Relaxed structures: Fm-3m LaS(100) on P63/mmc Cr2AlC(10-10)

6 cells of LaS(100) on 3 of Cr2AlC(10-10), with [011] along [1-210]; the film is strained by +2.1% and +1.3% in the plane and −0.5% along its normal. The learned potential PET-MAD placed the film on the substrate, for up to three pairs of terminations. DFT then relaxed up to 6 Å on each side of the interface, with the rest of the substrate held and the rest of the film rigid, and the same atoms of each slab alone.

The interface (30 Al, 30 C, 60 Cr, 24 La and 24 S atoms), relaxed in r2SCAN+rVV10:
168
Lattice="8.4727 0 0 0 12.6033 0 0 0 38.4" pbc="T T F"
Al 0.001 9.453 7.633
Al 2.826 9.453 7.633
Al 5.65 9.453 7.633
Cr 1.414 7.415 8.523
Cr 4.238 7.415 8.523
Cr 7.062 7.415 8.523
Cr 1.412 11.487 8.526
Cr 4.237 11.487 8.526
Cr 7.061 11.487 8.526
C -0.001 0.086 8.973
C 2.824 0.086 8.973
C 5.648 0.086 8.973
C 0.002 6.215 8.97
C 2.826 6.215 8.97
C 5.65 6.215 8.97
Cr 1.413 1.02 9.921
Cr 4.237 1.02 9.921
Cr 7.062 1.02 9.921
Cr 1.414 5.283 9.922
Cr 4.238 5.283 9.922
Cr 7.063 5.283 9.922
Al 1.413 9.451 9.987
Al 4.237 9.451 9.987
Al 7.062 9.451 9.987
Al 0 3.152 10.585
Al 2.824 3.152 10.585
Al 5.648 3.152 10.585
Cr 0.001 7.343 10.71
Cr 2.825 7.343 10.71
Cr 5.649 7.343 10.71
Cr 0.004 11.563 10.711
Cr 2.828 11.563 10.711
Cr 5.652 11.563 10.711
C 1.414 0.038 11.525
C 4.238 0.038 11.525
C 7.062 0.038 11.525
C 1.413 6.263 11.526
C 4.237 6.263 11.526
C 7.061 6.263 11.526
Cr 0.001 1.098 12.347
Cr 2.825 1.098 12.347
Cr 5.649 1.098 12.347
Cr 0.002 5.206 12.346
Cr 2.826 5.206 12.346
Cr 5.65 5.206 12.346
Al 0 9.45 12.361
Al 2.824 9.45 12.361
Al 5.648 9.45 12.361
Al 1.412 3.148 13.124
Al 4.236 3.148 13.124
Al 7.061 3.148 13.124
Cr 1.413 7.364 13.146
Cr 4.238 7.364 13.146
Cr 7.062 7.364 13.146
Cr 1.415 11.543 13.144
Cr 4.239 11.543 13.144
Cr 7.063 11.543 13.144
C 0 0 13.945
C 2.824 0 13.945
C 5.648 0 13.945
C 0 6.302 13.945
C 2.824 6.302 13.945
C 5.648 6.302 13.945
Cr 1.411 1.042 14.797
Cr 4.236 1.036 14.778
Cr 7.063 1.047 14.799
Cr 1.41 5.261 14.799
Cr 4.236 5.265 14.777
Cr 7.064 5.256 14.801
Al 1.403 9.454 14.823
Al 4.239 9.454 14.83
Al 7.069 9.454 14.823
Al 0.013 3.152 15.334
Al 2.86 3.152 15.356
Al 5.603 3.152 15.352
Cr -0.001 7.381 15.596
Cr 2.813 7.395 15.566
Cr 5.663 7.391 15.568
Cr -0.001 11.527 15.594
Cr 2.815 11.512 15.57
Cr 5.661 11.516 15.572
C 1.402 6.357 16.45
C 4.238 6.364 16.406
C 1.404 12.55 16.447
C 4.238 12.54 16.413
C 7.07 12.554 16.449
C 7.072 6.353 16.452
Cr 2.83 1.024 17.204
Cr 5.643 1.029 17.212
Cr 2.83 5.287 17.212
Cr 5.642 5.281 17.219
Cr 0.002 1.049 17.274
Cr 0.003 5.26 17.295
Al 7.032 3.149 17.421
Al 2.807 9.461 17.393
Al 5.67 9.461 17.394
Al 8.471 9.461 17.44
Al 1.459 3.148 17.458
Al 4.228 3.159 17.578
Cr 4.238 7.367 18.003
Cr 4.238 11.563 18.028
Cr 1.405 7.343 18.061
Cr 7.068 7.339 18.062
Cr 1.408 11.585 18.07
Cr 7.065 11.59 18.073
C 0 6.385 19.046
C 2.849 6.436 18.978
C 5.625 6.434 18.981
C 2.848 12.508 18.991
C 5.626 12.511 18.995
C 0 12.55 19.043
Cr 4.233 1.252 19.287
Cr 4.234 5.093 19.286
Al 8.465 3.198 19.42
Al 5.783 3.175 19.623
Cr 1.473 1.05 19.666
Cr 7.001 1.044 19.69
Al 2.694 3.175 19.681
Cr 1.49 5.313 19.713
Cr 6.987 5.32 19.731
La 4.259 7.399 21.19
La 4.263 11.739 21.306
La 0.025 7.523 21.503
La 0.029 11.613 21.597
S 2.191 9.562 21.898
S 6.334 9.562 21.897
S 2.035 1.092 22.017
S 6.494 1.076 22.028
S 2.029 5.474 22.033
S 6.492 5.479 22.039
La 4.3 3.314 22.134
La 0.026 3.265 22.191
S 0.027 7.536 24.727
S 4.264 7.513 24.736
S 0.028 11.653 24.738
S 4.263 11.674 24.709
La 2.164 9.59 24.835
La 6.363 9.591 24.834
La 2.148 1.15 24.877
La 6.38 1.149 24.881
S 4.26 3.302 24.943
La 2.145 5.441 24.884
La 6.382 5.441 24.887
S 0.029 3.299 24.966
S 2.144 1.199 27.761
S 6.38 1.199 27.761
La 0.028 3.3 27.771
La 4.264 3.3 27.771
S 2.144 5.4 27.761
S 6.38 5.4 27.761
La 0.028 7.501 27.771
La 4.264 7.501 27.771
S 2.144 9.601 27.761
S 6.38 9.601 27.761
La 0.028 11.702 27.771
La 4.264 11.702 27.771
La 2.143 1.201 30.547
La 6.379 1.201 30.547
La 2.143 5.402 30.547
La 6.379 5.402 30.547
La 2.143 9.603 30.547
La 6.379 9.603 30.547
S 0.025 3.301 30.787
S 4.262 3.301 30.787
S 0.025 7.502 30.787
S 4.262 7.502 30.787
S 0.025 11.703 30.787
S 4.262 11.703 30.787

The strained slab of Fm-3m LaS(100) alone (24 La and 24 S atoms), relaxed in r2SCAN+rVV10:
48
Lattice="8.4727 0 0 0 12.6033 0 0 0 22.4" pbc="T T F"
S 2.153 1.21 6.727
S 6.389 1.21 6.727
S 2.153 5.411 6.727
S 6.389 5.411 6.727
S 2.153 9.612 6.727
S 6.389 9.612 6.727
La 0.034 3.311 6.966
La 4.27 3.311 6.966
La 0.034 7.512 6.966
La 4.27 7.512 6.966
La 0.034 11.713 6.966
La 4.27 11.713 6.966
La 2.154 1.209 9.748
La 6.391 1.209 9.748
La 2.154 5.41 9.748
La 6.391 5.41 9.748
La 2.154 9.611 9.748
La 6.391 9.611 9.748
S 0.034 3.309 9.751
S 4.271 3.309 9.751
S 0.034 7.51 9.751
S 4.271 7.51 9.751
S 0.034 11.712 9.751
S 4.271 11.712 9.751
S 2.154 1.206 12.647
S 6.39 1.206 12.647
S 2.154 5.407 12.647
S 6.39 5.407 12.647
S 2.154 9.608 12.647
S 6.39 9.608 12.647
La 0.038 3.307 12.658
La 4.274 3.307 12.658
La 0.038 7.508 12.658
La 4.274 7.508 12.658
La 0.038 11.709 12.658
La 4.274 11.709 12.658
La 2.153 1.208 15.433
La 6.389 1.208 15.433
La 2.153 5.409 15.433
La 6.389 5.409 15.433
La 2.153 9.61 15.433
La 6.389 9.61 15.433
S 0.035 3.308 15.673
S 4.272 3.308 15.673
S 0.035 7.509 15.673
S 4.272 7.509 15.673
S 0.035 11.71 15.673
S 4.272 11.71 15.673
